Relaxed surfaces of Rh2SnTe (P21/m)

Miller indices refer to the conventional cell with roughly a = 6.0 Å, b = 3.9 Å, c = 6.4 Å, beta = 90.3°. A slab's termination, or an adsorbate's site, needn't be the most stable one. Unless it was free, the lattice is the bulk crystal's, which may come from another functional.

A (001) slab (8 Rh, 4 Sn and 4 Te atoms), relaxed in RPBE:
16
Lattice="3.9811 0 0 0 6.037 0 0 0 26.2333" pbc="T T F"
Te 2.986 1.855 7.111
Rh 0.995 0.14 8.042
Rh 0.995 2.985 8.515
Sn 2.986 4.776 9.138
Sn 0.995 1.191 10.448
Rh 2.986 2.987 11.199
Rh 2.986 5.979 11.84
Te 0.995 4.263 12.503
Te 2.986 1.774 13.73
Rh 0.995 0.058 14.394
Rh 0.995 3.05 15.034
Sn 2.986 4.846 15.785
Sn 0.995 1.261 17.095
Rh 2.986 3.052 17.718
Rh 2.986 5.897 18.191
Te 0.995 4.182 19.122

A (001) slab with H added as an adsorbate (1 H, 16 Rh, 8 Sn and 8 Te atoms), relaxed in RPBE with the first 22 atoms held:
33
Lattice="3.9811 6.037 0 -3.9811 6.037 0 0 0 26.2333" pbc="T T F"
Te -0.995 1.855 5.861
Te -0.995 7.892 5.861
Rh -2.986 6.177 6.792
Rh 0.995 6.177 6.792
Rh 0.995 2.985 7.265
Rh 0.995 9.022 7.265
Sn -0.995 4.776 7.888
Sn 2.986 4.776 7.888
Sn -2.986 7.228 9.198
Sn 0.995 7.228 9.198
Rh -0.995 2.987 9.949
Rh -0.995 9.024 9.949
Rh -0.995 5.979 10.59
Rh 2.986 5.979 10.59
Te 0.995 4.263 11.253
Te 0.995 10.3 11.253
Te -0.995 1.774 12.48
Te -0.995 7.811 12.48
Rh -2.986 6.095 13.144
Rh 0.995 6.095 13.144
Rh 0.995 3.05 13.784
Rh 0.995 9.087 13.784
Sn 2.986 4.804 14.536
Sn -0.995 4.877 14.523
Sn -3.052 7.283 15.813
Sn 1.063 7.283 15.814
Rh -0.995 3.119 16.438
Rh -0.995 8.99 16.552
Rh 2.987 5.801 16.946
Rh -0.995 6 16.98
H -0.993 7.624 17.669
Te 0.956 4.226 17.892
Te 1.036 10.262 17.893
